Relaxed structures from a DFT study of N on O's site in amorphous InGaZnO4 (cooled at 3 K/ps)

They can include metastable forms and reference structures, such as a clean host or a free molecule. Learned potentials proposed many of the starting structures, and made any amorphous part.

A periodic cell (Ga24In24NO95Zn24, charge +1), relaxed in r2SCAN:
168
Lattice="12.7568 0 0 0 12.7568 0 0 0 12.7568" pbc="T T T"
O 2.651 8.241 0.124
O 12.322 8.238 0.057
O 9.677 1.153 0.2
O 4.902 10.343 0.174
O 4.891 3.978 0.425
O 9.739 10.503 0.397
Ga 8.588 8.945 0.528
O 1.738 5.334 0.637
O 5.421 7.463 0.62
O 9.498 7.372 0.793
O 5.345 0.752 0.881
Ga 4.209 8.754 0.951
In 11.81 10.117 1.101
Zn 0.079 4.485 1.19
Zn 5.295 5.697 1.236
O 2.651 2.285 1.384
O 11.755 2.916 1.409
Ga 8.477 4.397 1.394
In 1.169 7.385 1.378
In 6.267 11.54 1.351
Zn 5.831 2.588 1.465
O 2.602 11.83 1.518
Zn 12.384 0.976 1.571
O 7.146 5.554 1.814
O 12.053 6.209 1.815
Zn 2.757 4.199 1.906
O 7.616 9.742 1.913
Zn 8.952 1.277 1.971
O 7.688 2.799 1.987
O 11.382 12.066 2.206
O 7.884 12.456 2.402
In 3.693 0.741 2.477
O 0.574 9.275 2.451
O 9.733 4.79 2.696
In 9.357 11.001 2.666
In 10.265 6.897 2.837
O 3.784 9.027 2.79
O 10.637 9.261 2.76
O 4.165 5.3 2.882
In 2.054 10.595 3.124
O 5.083 11.966 3.092
O 4.959 2.369 3.205
O 1.994 6.877 3.26
In 11.107 3.248 3.405
O 1.318 3.894 3.394
O 12.614 1.379 3.505
Ga 7.08 6.125 3.562
Ga 3.847 7.185 3.636
O 5.754 7.404 3.735
Zn 7.202 8.825 3.699
O 9.588 1.905 3.785
O 8.457 7.329 3.787
Zn 7.79 2.865 4.036
Ga 4.806 3.959 4.029
Ga 12.087 9.289 3.977
Zn 4.8 10.271 4.123
Zn 6.721 12.439 4.097
Ga 11.731 12.474 4.111
Ga 1.321 2.284 4.346
In 0.621 5.705 4.342
O 2.626 0.942 4.374
O 6.605 4.475 4.423
O 11.945 7.35 4.392
O 0.155 11.003 4.403
O 6.683 10.467 4.602
O 9.902 11.729 4.559
O 11.702 4.52 4.901
O 3.08 10.646 4.994
O 7.323 1.23 5.058
O 3.633 3.972 5.447
O 3.641 7.169 5.497
O 11.411 0.663 5.748
In 9.333 0.784 5.737
O 11.153 9.438 5.659
Ga 11.229 7.665 6.111
In 2.999 12.489 6.139
O 0.932 2.547 6.166
O 8.727 3.598 6.234
Zn 10.308 4.859 6.158
O 9.713 6.682 6.242
Ga 3.155 5.575 6.266
Zn 9.597 10.578 6.288
Zn 6.96 4.527 6.425
O 1.316 5.679 6.452
O 1.053 8.843 6.547
Zn 6.234 1.16 6.63
O 5.148 12.306 6.572
O 6.958 6.392 6.675
O 5.11 9.118 6.729
O 8.232 9.268 6.736
In 3.067 9.188 6.777
In 6.553 10.55 6.792
In 12.692 10.56 6.784
Ga 12.745 1.111 6.893
Zn 5.302 7.256 6.851
O 8.139 12.059 6.875
O 1.023 12.344 6.859
Zn 3.837 2.835 7.028
Ga 8.313 7.495 7.148
O 5.853 3.063 7.157
Zn 0.744 4.024 7.486
O 4.377 5.671 7.639
O 10.885 11.213 7.676
O 11.796 7.38 7.808
O 3.327 1.14 7.868
O 9.71 1.426 7.924
Ga 9.25 3.219 7.985
O 10.711 4.312 8.087
O 3.145 11.035 8.057
In 0.998 7.153 8.219
O 2.613 3.694 8.351
O 2.87 7.922 8.488
O 12.575 1.745 8.611
O 6.4 1.041 8.749
In 4.654 12.435 8.818
In 8.094 12.49 8.9
Ga 6.38 2.862 8.979
O 8.607 7.516 8.98
O 0.227 10.272 9.13
O 6.332 11.088 9.101
Ga 3.797 4.908 9.175
O 0.375 5.018 9.185
Zn 10.536 7.322 9.185
O 8.004 3.701 9.262
In 1.955 1.891 9.407
Ga 11.032 10.748 9.423
Ga 1.893 11.062 9.376
Ga 10.863 1.317 9.48
Ga 11.464 4.52 9.826
O 5.016 3.696 9.869
O 9.128 10.956 9.991
Zn 8.79 9.05 10.084
O 1.445 12.69 10.101
O 10.907 9.031 10.262
O 9 0.912 10.361
O 11.319 12.453 10.428
O 10.911 2.865 10.512
O 10.298 5.912 10.514
O 1.03 7.315 10.459
O 5.162 8.457 10.544
In 3.152 8.005 10.62
Zn 8.508 5.15 10.655
O 3.362 5.82 10.672
O 2.41 10.094 10.891
In 0.249 9.141 11.035
In 6.095 10.213 11.03
N 4.159 12.72 11.027
O 3.458 1.306 11.131
O 1.684 3.115 11.123
In 1.407 5.214 11.221
O 6.772 5.47 11.343
Ga 0.161 12.493 11.387
O 6.574 2.302 11.496
Ga 5.679 4.007 11.565
Zn 6.241 7.267 11.616
Zn 8.521 2.287 11.654
O 7.661 8.845 11.689
Ga 5.741 0.675 11.838
In 9.318 12.138 11.838
O 12.156 4.837 11.95
O 7.027 11.961 12.009
O 0.012 10.887 12.213
Ga 2.169 1.944 12.44
Zn 10.919 3.041 12.441
O 9.104 4.045 12.436
Zn 3.167 11.314 12.365
In 11.086 6.565 12.473
O 0.556 0.976 12.647

A periodic cell (Ga24In24NO95Zn24, charge +1), relaxed in HSE06:
168
Lattice="12.7568 0 0 0 12.7568 0 0 0 12.7568" pbc="T T T"
O 2.652 8.232 0.133
O 12.334 8.242 0.051
O 9.652 1.129 0.195
O 4.91 10.342 0.188
O 4.923 3.976 0.412
O 9.746 10.508 0.388
Ga 8.597 8.957 0.526
O 1.727 5.335 0.635
O 5.409 7.455 0.622
O 9.516 7.388 0.776
O 5.352 0.748 0.877
Ga 4.208 8.749 0.952
In 11.814 10.111 1.096
Zn 0.058 4.507 1.195
Zn 5.295 5.689 1.242
In 6.273 11.55 1.348
O 2.666 2.279 1.373
O 11.746 2.919 1.411
Ga 8.476 4.385 1.394
In 1.174 7.384 1.383
Zn 5.828 2.583 1.473
O 2.611 11.828 1.549
Zn 12.378 0.983 1.571
O 7.152 5.546 1.804
O 12.049 6.234 1.807
Zn 2.738 4.198 1.914
O 7.633 9.751 1.913
Zn 8.939 1.276 1.973
O 7.688 2.8 2.007
O 11.379 12.06 2.207
O 0.576 9.277 2.447
O 7.892 12.44 2.4
In 3.693 0.744 2.485
O 9.746 4.791 2.669
O 10.642 9.267 2.748
In 9.375 11.006 2.652
In 10.262 6.894 2.818
O 3.777 9.021 2.789
O 4.16 5.297 2.882
In 2.042 10.594 3.132
O 5.097 11.982 3.08
O 4.946 2.377 3.206
O 1.992 6.865 3.261
In 11.098 3.249 3.399
O 1.314 3.893 3.405
O 12.612 1.376 3.507
Ga 7.078 6.123 3.543
Ga 3.847 7.187 3.643
O 5.755 7.398 3.712
Zn 7.199 8.818 3.683
O 9.6 1.903 3.791
O 8.462 7.316 3.764
Ga 4.806 3.965 4.029
Ga 12.084 9.288 3.966
Zn 7.803 2.864 4.063
Zn 4.782 10.294 4.096
Zn 6.74 12.423 4.092
Ga 11.732 12.468 4.106
Ga 1.313 2.279 4.347
In 0.619 5.704 4.345
O 2.631 0.952 4.382
O 6.602 4.484 4.42
O 11.948 7.352 4.386
O 0.154 10.998 4.387
O 6.656 10.453 4.603
O 9.897 11.718 4.553
O 11.69 4.533 4.873
O 3.076 10.658 4.994
O 7.345 1.21 5.071
O 3.649 3.987 5.455
O 3.658 7.176 5.5
O 11.411 0.64 5.747
In 9.342 0.754 5.739
O 11.175 9.436 5.657
Zn 10.299 4.873 6.144
Ga 11.235 7.666 6.102
In 2.999 12.495 6.141
O 0.91 2.548 6.159
O 8.715 3.623 6.224
O 9.714 6.702 6.238
Ga 3.163 5.588 6.259
Zn 9.603 10.561 6.29
Zn 6.948 4.542 6.425
O 1.326 5.685 6.446
Zn 6.248 1.146 6.639
O 1.075 8.87 6.577
O 5.143 12.3 6.584
O 6.947 6.401 6.728
O 8.218 9.269 6.71
O 5.108 9.123 6.805
In 3.078 9.213 6.804
In 6.548 10.547 6.779
In 12.699 10.566 6.782
O 1.022 12.344 6.834
Ga 12.742 1.107 6.886
Zn 5.289 7.26 6.927
O 8.135 12.051 6.896
Zn 3.841 2.84 7.037
Ga 8.314 7.505 7.146
O 5.854 3.056 7.158
Zn 0.765 4.033 7.483
O 4.346 5.67 7.66
O 10.896 11.187 7.674
O 11.815 7.354 7.788
O 3.323 1.134 7.87
O 9.717 1.436 7.905
Ga 9.244 3.218 7.962
O 10.701 4.31 8.067
O 3.138 11.048 8.076
In 1.006 7.172 8.22
O 2.609 3.673 8.366
O 2.866 7.933 8.5
O 12.576 1.728 8.606
O 6.398 1.037 8.748
In 4.651 12.436 8.82
In 8.072 12.472 8.914
Ga 6.38 2.858 8.974
O 8.638 7.548 8.964
O 0.229 10.282 9.145
O 6.319 11.096 9.131
O 8.004 3.694 9.242
Ga 3.784 4.889 9.189
O 0.37 5.013 9.193
Zn 10.557 7.332 9.176
In 1.947 1.878 9.409
Ga 11.041 10.756 9.426
Ga 1.894 11.062 9.396
Ga 10.856 1.319 9.471
Ga 11.451 4.518 9.792
O 5.027 3.7 9.87
O 9.136 10.962 9.995
Zn 8.808 9.053 10.105
O 1.437 12.689 10.107
O 9.004 0.898 10.341
O 10.917 9.037 10.256
O 11.32 12.46 10.421
O 10.91 2.872 10.497
O 10.312 5.911 10.508
O 1.02 7.324 10.453
In 3.14 7.997 10.627
O 5.141 8.461 10.575
Zn 8.519 5.132 10.65
O 3.324 5.816 10.662
O 2.404 10.09 10.905
In 0.251 9.147 11.035
In 6.087 10.206 11.041
N 4.154 12.742 11.023
O 3.443 1.283 11.13
O 1.681 3.106 11.12
In 1.389 5.201 11.222
O 6.779 5.474 11.323
Ga 0.153 12.491 11.388
O 6.578 2.29 11.485
Ga 5.708 4.002 11.559
Zn 6.239 7.267 11.627
Zn 8.524 2.26 11.656
O 7.659 8.857 11.694
Ga 5.742 0.669 11.837
In 9.313 12.134 11.83
O 12.148 4.849 11.971
O 7.02 11.955 12.01
O 12.75 10.886 12.208
Ga 2.166 1.938 12.437
Zn 10.925 3.089 12.429
O 9.092 4.027 12.434
Zn 3.184 11.316 12.373
In 11.099 6.586 12.463
O 0.563 0.962 12.652

A periodic cell (Ga24In24NO95Zn24, net moment 1 μB), relaxed in r2SCAN:
168
Lattice="12.7568 0 0 0 12.7568 0 0 0 12.7568" pbc="T T T"
Zn 2.549 10.678 0.094
O 9.624 1.146 0.217
O 12.39 8.273 0.156
O 4.884 3.951 0.366
O 2.515 8.637 0.393
Ga 8.579 9.027 0.429
O 4.788 10.366 0.37
O 9.865 10.486 0.415
O 5.197 7.37 0.509
O 1.674 5.404 0.622
O 9.534 7.445 0.669
O 5.166 0.786 0.776
Zn 12.567 4.718 0.925
Ga 4.231 8.754 1.1
Zn 5.243 5.64 1.23
In 11.891 10.158 1.168
O 11.789 2.982 1.308
Ga 8.416 4.377 1.307
In 6.232 11.685 1.283
Zn 5.761 2.568 1.436
O 2.543 2.375 1.48
In 1.156 7.406 1.482
Zn 12.501 1.012 1.611
O 2.418 11.811 1.737
O 7.119 5.562 1.763
O 7.633 2.777 1.929
O 7.685 9.701 1.921
Zn 8.944 1.27 1.994
Zn 2.563 4.297 2.028
O 12.213 6.169 2.19
O 11.475 12.075 2.193
O 7.879 12.464 2.408
In 3.591 0.766 2.487
O 9.743 4.8 2.511
O 0.562 9.264 2.584
In 9.341 10.972 2.639
In 10.277 6.916 2.693
O 10.646 9.245 2.783
O 4.165 5.265 2.893
O 3.809 9.006 2.925
O 5.057 12.052 3.057
O 4.957 2.329 3.205
In 11.123 3.313 3.295
O 2.059 6.834 3.289
In 1.979 10.589 3.337
O 12.582 1.422 3.53
O 1.321 3.9 3.539
Ga 7.101 6.086 3.534
Ga 3.892 7.161 3.668
O 5.801 7.379 3.713
Zn 7.29 8.802 3.729
O 9.595 1.975 3.75
O 8.513 7.249 3.766
Zn 7.744 2.841 3.952
Ga 4.791 3.92 4.028
Ga 12.046 9.279 4.045
Zn 4.801 10.334 4.044
Zn 6.704 12.455 4.065
Ga 11.742 12.485 4.114
In 0.514 5.734 4.261
O 2.578 0.944 4.433
Ga 1.279 2.298 4.442
O 6.615 4.433 4.4
O 11.95 7.392 4.506
O 6.662 10.487 4.509
O 0.137 11.017 4.5
O 9.939 11.777 4.483
O 11.647 4.487 4.876
O 7.345 1.232 5.01
O 3.135 10.673 5.078
O 3.63 3.938 5.456
O 3.666 7.155 5.512
In 9.368 0.85 5.682
O 11.145 9.459 5.709
O 11.435 0.607 5.807
Zn 10.317 4.764 6.186
Ga 3.103 5.557 6.229
Ga 11.197 7.674 6.169
In 2.99 12.519 6.192
O 0.887 2.519 6.259
O 8.758 3.47 6.298
O 9.757 6.592 6.339
O 8.269 9.186 6.277
Zn 9.647 10.614 6.251
Zn 6.995 4.437 6.426
O 1.274 5.678 6.438
O 5.22 12.277 6.482
Zn 6.29 1.178 6.586
O 6.96 6.319 6.574
O 1.089 8.868 6.583
In 3.127 9.166 6.741
In 6.657 10.492 6.671
Zn 5.31 7.193 6.828
O 5.182 9.072 6.786
O 8.271 12.033 6.768
In 12.69 10.542 6.867
Ga 12.732 1.073 7.001
Ga 8.278 7.495 6.951
O 1.039 12.318 6.97
Zn 3.855 2.827 7.06
O 5.865 3.02 7.18
Zn 0.701 4.034 7.518
O 4.377 5.602 7.571
O 10.887 11.08 7.804
O 3.423 1.108 7.906
O 11.754 7.593 7.895
O 9.816 1.341 7.998
O 3.205 10.986 8.046
Ga 9.32 3.127 8.05
O 10.812 4.187 8.082
In 0.956 7.155 8.178
O 2.582 3.665 8.382
O 2.909 7.794 8.352
O 6.582 0.95 8.618
In 4.873 12.289 8.606
O 12.64 1.645 8.742
O 8.473 7.818 8.768
In 8.32 12.447 8.817
O 6.734 10.84 8.909
Ga 6.409 2.744 9.027
Ga 3.793 4.902 9.122
O 0.348 5.142 9.146
Zn 10.32 7.544 9.12
O 8.028 3.614 9.269
O 0.287 10.301 9.253
Ga 1.989 11.082 9.398
In 2.059 1.915 9.539
Ga 10.946 1.297 9.614
Ga 11.089 10.62 9.564
Zn 8.033 9.389 9.69
O 5.037 3.719 9.769
Ga 11.452 4.599 9.859
O 9.261 10.888 10.03
O 1.654 12.682 10.222
O 10.111 5.948 10.284
O 9.077 0.865 10.4
O 1.201 7.367 10.449
In 3.293 7.981 10.394
O 5.237 8.521 10.494
O 11.101 8.858 10.492
O 10.969 2.913 10.564
O 11.418 12.386 10.577
Zn 8.462 5.01 10.683
O 3.429 5.805 10.651
N 4.894 12.18 10.682
O 2.527 10.012 10.851
O 1.35 3.231 11.149
In 0.449 9.144 11.129
In 1.405 5.322 11.195
In 5.864 10.355 11.216
O 3.42 1.744 11.313
O 6.404 2.273 11.316
O 6.734 5.504 11.306
Ga 0.297 12.487 11.445
Ga 5.612 4.064 11.488
Zn 6.289 7.325 11.624
O 7.602 8.868 11.636
Ga 5.034 0.995 11.707
Zn 8.294 2.112 11.681
O 12.068 5.275 11.817
In 9.304 12.071 11.874
In 10.945 7.058 11.962
O 7.233 11.72 12.191
O 8.959 3.904 12.356
O 0.408 10.896 12.389
Ga 2.067 2.198 12.5
Zn 10.737 2.822 12.466
O 0.59 1.014 12.676

A periodic cell (Ga24In24NO95Zn24, net moment 1 μB), relaxed in HSE06:
168
Lattice="12.7568 0 0 0 12.7568 0 0 0 12.7568" pbc="T T T"
Zn 2.524 10.669 0.124
O 9.614 1.134 0.208
O 12.402 8.278 0.153
O 4.903 3.959 0.349
O 2.511 8.65 0.43
Ga 8.59 9.038 0.421
O 4.803 10.368 0.389
O 9.875 10.492 0.405
O 5.187 7.374 0.517
O 1.66 5.415 0.626
O 9.552 7.459 0.643
O 5.161 0.788 0.768
Zn 12.548 4.736 0.926
Ga 4.232 8.76 1.111
Zn 5.24 5.641 1.23
In 11.895 10.152 1.165
O 11.778 2.99 1.314
Ga 8.409 4.361 1.298
In 6.226 11.711 1.28
Zn 5.746 2.571 1.434
O 2.556 2.371 1.473
In 1.154 7.411 1.492
Zn 12.494 1.017 1.612
O 7.119 5.55 1.752
O 2.428 11.809 1.772
O 7.625 2.772 1.934
O 7.722 9.691 1.93
Zn 8.925 1.265 1.987
Zn 2.548 4.298 2.032
O 12.201 6.189 2.194
O 11.476 12.063 2.19
O 7.886 12.443 2.402
In 3.591 0.772 2.505
O 9.745 4.8 2.477
O 0.563 9.272 2.585
In 9.357 10.967 2.624
In 10.261 6.913 2.658
O 10.654 9.24 2.771
O 4.163 5.266 2.891
O 3.818 8.999 2.935
O 5.068 12.068 3.052
O 4.947 2.342 3.203
In 11.101 3.317 3.289
O 2.056 6.824 3.287
In 1.964 10.592 3.352
O 12.578 1.413 3.531
O 1.318 3.9 3.549
Ga 7.102 6.079 3.515
O 9.595 1.973 3.745
Ga 3.892 7.161 3.671
O 8.518 7.23 3.745
O 5.805 7.364 3.705
Zn 7.282 8.79 3.713
Zn 7.737 2.83 3.957
Ga 4.789 3.929 4.028
Ga 12.042 9.271 4.039
Zn 4.787 10.356 4.041
Zn 6.727 12.429 4.064
Ga 11.74 12.478 4.107
In 0.506 5.733 4.255
O 2.581 0.958 4.443
Ga 1.266 2.296 4.442
O 6.615 4.437 4.396
O 11.981 7.399 4.522
O 6.646 10.473 4.519
O 0.13 11.011 4.492
O 9.938 11.77 4.467
O 11.631 4.497 4.85
O 7.359 1.215 5.015
O 3.124 10.687 5.08
O 3.643 3.952 5.461
O 3.671 7.155 5.51
In 9.372 0.82 5.666
O 11.152 9.459 5.703
O 11.427 0.598 5.803
Zn 10.317 4.776 6.186
Ga 3.102 5.565 6.226
Ga 11.208 7.679 6.168
In 2.985 12.526 6.196
O 0.864 2.52 6.252
O 8.756 3.492 6.304
O 9.764 6.609 6.339
O 8.258 9.185 6.284
Zn 9.646 10.597 6.258
Zn 6.996 4.449 6.424
O 1.277 5.679 6.44
O 5.216 12.271 6.492
Zn 6.298 1.165 6.588
O 6.955 6.328 6.622
O 1.101 8.895 6.609
In 6.653 10.483 6.675
Zn 5.297 7.196 6.845
O 5.17 9.08 6.81
In 3.127 9.188 6.757
O 8.281 12.031 6.772
In 12.691 10.548 6.858
O 1.032 12.319 6.944
Ga 12.725 1.071 6.994
Ga 8.283 7.498 6.963
Zn 3.858 2.831 7.063
O 5.867 3.015 7.174
Zn 0.717 4.037 7.52
O 4.348 5.607 7.586
O 10.902 11.053 7.804
O 3.423 1.101 7.901
O 11.771 7.577 7.885
O 9.82 1.343 8
Ga 9.322 3.124 8.041
O 10.809 4.185 8.082
O 3.198 10.998 8.063
In 0.961 7.153 8.18
O 2.898 7.804 8.348
O 2.584 3.645 8.395
O 6.58 0.949 8.618
In 4.873 12.286 8.601
O 12.643 1.631 8.737
O 8.502 7.839 8.767
In 8.313 12.444 8.814
O 6.742 10.845 8.896
Ga 6.409 2.746 9.009
Ga 3.786 4.887 9.131
Zn 10.341 7.54 9.12
O 0.35 5.141 9.153
O 8.03 3.6 9.263
O 0.286 10.314 9.28
Ga 1.989 11.079 9.417
In 2.057 1.907 9.544
Ga 10.948 1.297 9.609
Ga 11.097 10.627 9.568
Zn 8.032 9.397 9.695
O 5.05 3.723 9.769
Ga 11.453 4.595 9.851
O 9.271 10.896 10.026
O 1.648 12.682 10.225
O 10.125 5.947 10.288
O 9.075 0.848 10.391
O 1.205 7.373 10.449
In 3.29 7.98 10.373
O 5.219 8.535 10.518
O 11.114 8.856 10.495
O 10.976 2.91 10.561
O 3.404 5.811 10.635
O 11.421 12.393 10.575
Zn 8.469 5.008 10.672
N 4.919 12.179 10.672
O 2.522 10 10.859
In 0.454 9.144 11.13
O 1.372 3.236 11.152
In 1.4 5.325 11.201
In 5.855 10.354 11.243
O 3.41 1.722 11.307
O 6.4 2.269 11.318
O 6.741 5.514 11.289
Ga 0.292 12.486 11.446
Ga 5.642 4.064 11.48
Zn 6.281 7.331 11.635
O 7.594 8.88 11.641
Ga 5.029 1 11.702
Zn 8.293 2.104 11.658
O 12.072 5.289 11.819
In 9.292 12.067 11.868
In 10.963 7.069 11.95
O 7.236 11.704 12.205
O 8.946 3.889 12.349
O 0.406 10.896 12.392
Ga 2.07 2.189 12.498
Zn 10.725 2.812 12.467
O 0.592 1.01 12.677

A periodic cell (Ga24In24NO95Zn24, charge -1), relaxed in r2SCAN:
168
Lattice="12.7568 0 0 0 12.7568 0 0 0 12.7568" pbc="T T T"
O 2.547 8.316 0.101
O 9.597 1.123 0.245
O 12.383 8.225 0.17
O 4.719 10.413 0.337
O 4.903 3.97 0.388
Ga 8.567 9.005 0.448
O 9.868 10.45 0.456
O 1.652 5.339 0.621
O 5.293 7.453 0.623
O 9.517 7.415 0.669
O 5.169 0.784 0.772
Zn 12.525 4.727 0.912
Ga 4.105 8.774 0.966
Zn 5.252 5.676 1.225
In 11.896 10.09 1.181
O 11.825 3.016 1.305
Ga 8.418 4.338 1.34
In 6.216 11.694 1.278
Zn 5.761 2.558 1.428
In 1.178 7.359 1.435
O 2.563 2.387 1.504
Zn 0.36 0.532 1.819
O 7.116 5.527 1.793
Zn 8.941 1.232 2.03
O 7.631 2.739 1.966
Zn 2.555 4.294 2.05
O 7.685 9.669 1.951
O 2.05 12.211 2.145
O 12.212 6.165 2.203
O 11.542 11.961 2.268
O 7.872 12.425 2.441
O 9.738 4.752 2.55
In 3.592 0.832 2.627
O 0.585 9.228 2.589
In 9.351 10.93 2.644
In 10.254 6.865 2.681
O 3.725 9.015 2.83
O 10.644 9.173 2.8
O 4.178 5.261 2.897
O 5.02 12.035 3.041
O 4.992 2.337 3.223
In 11.175 3.212 3.255
O 2.061 6.792 3.255
In 1.949 10.582 3.368
O 12.652 1.344 3.585
O 1.367 3.862 3.602
Ga 7.077 6.078 3.553
Ga 3.878 7.162 3.642
O 9.61 1.926 3.783
O 8.501 7.225 3.775
O 5.781 7.385 3.75
Zn 7.292 8.794 3.776
Zn 7.751 2.815 3.984
Ga 4.793 3.926 4.045
Ga 12.044 9.214 4.05
Zn 4.759 10.293 3.984
Zn 6.686 12.422 4.072
In 0.512 5.687 4.246
Ga 11.734 12.43 4.152
O 6.615 4.416 4.42
Ga 1.285 2.282 4.54
O 12.002 7.35 4.534
O 6.589 10.474 4.524
O 9.918 11.735 4.501
O 2.686 1.044 4.645
O 0.111 10.941 4.589
O 11.656 4.407 4.853
O 7.328 1.195 5.031
O 3.136 10.628 5.093
O 3.642 3.927 5.476
O 3.644 7.15 5.499
In 9.36 0.809 5.703
O 11.088 9.377 5.705
O 11.437 0.522 5.859
Zn 10.325 4.682 6.161
Ga 3.095 5.547 6.231
Ga 11.198 7.595 6.166
O 8.201 9.136 6.19
Zn 9.592 10.551 6.231
O 0.831 2.484 6.335
O 8.743 3.42 6.305
O 9.752 6.517 6.292
In 2.995 12.456 6.269
Zn 6.968 4.385 6.449
O 1.268 5.648 6.446
Zn 6.292 1.117 6.63
O 6.954 6.271 6.557
O 5.214 12.235 6.585
O 1.083 8.848 6.655
In 6.614 10.467 6.692
Zn 5.312 7.155 6.828
In 3.125 9.113 6.779
In 12.604 10.485 6.848
O 8.241 11.997 6.781
Ga 8.282 7.449 6.881
O 5.178 9.024 6.863
Ga 12.712 1.017 7.069
Zn 3.843 2.787 7.072
O 1.02 12.238 7.131
O 5.859 2.962 7.211
Zn 0.688 4.018 7.548
O 4.387 5.567 7.558
O 10.797 11.008 7.802
O 11.749 7.505 7.882
O 3.404 1.085 7.974
O 9.799 1.311 8.013
O 3.194 10.97 8.013
Ga 9.299 3.103 8.065
O 10.793 4.152 8.096
In 0.958 7.134 8.206
O 2.578 3.648 8.394
O 2.931 7.717 8.388
O 6.57 0.899 8.669
O 8.505 7.783 8.69
In 4.835 12.274 8.726
O 12.62 1.608 8.798
In 8.328 12.413 8.833
O 6.789 10.771 8.941
Ga 6.399 2.697 9.074
Ga 3.785 4.897 9.116
Zn 10.331 7.465 9.11
O 0.324 5.095 9.162
O 0.184 10.26 9.219
Ga 1.815 11.141 9.196
O 8.011 3.591 9.281
Ga 10.92 1.284 9.649
In 2.057 1.909 9.586
Ga 11.069 10.574 9.572
Zn 8.147 9.317 9.67
O 5.036 3.723 9.767
Ga 11.428 4.566 9.89
O 9.268 10.863 10.073
O 10.069 5.906 10.291
O 1.647 12.638 10.259
O 9.056 0.838 10.422
O 1.139 7.339 10.424
In 3.256 7.937 10.474
O 11.079 8.795 10.492
O 10.938 2.888 10.608
O 5.18 8.578 10.618
O 2.414 9.976 10.615
O 11.399 12.388 10.586
Zn 8.432 4.973 10.728
O 3.411 5.763 10.665
N 4.765 12.084 10.785
In 6.076 10.411 11.109
O 1.3 3.206 11.171
In 1.381 5.302 11.197
In 0.478 9.137 11.177
O 3.423 1.798 11.338
O 6.387 2.257 11.299
O 6.7 5.516 11.312
Ga 5.587 4.06 11.492
Ga 0.272 12.469 11.488
O 7.654 8.829 11.61
Ga 5.017 0.951 11.687
Zn 8.28 2.088 11.71
Zn 6.258 7.343 11.666
O 12.051 5.285 11.799
Zn 3.393 11.117 11.767
In 10.924 7.059 11.942
In 9.374 12.057 11.907
O 7.328 11.667 12.271
O 8.933 3.868 12.382
O 0.25 10.867 12.354
Ga 2.05 2.207 12.532
Zn 10.777 2.726 12.523
O 0.614 0.982 12.724
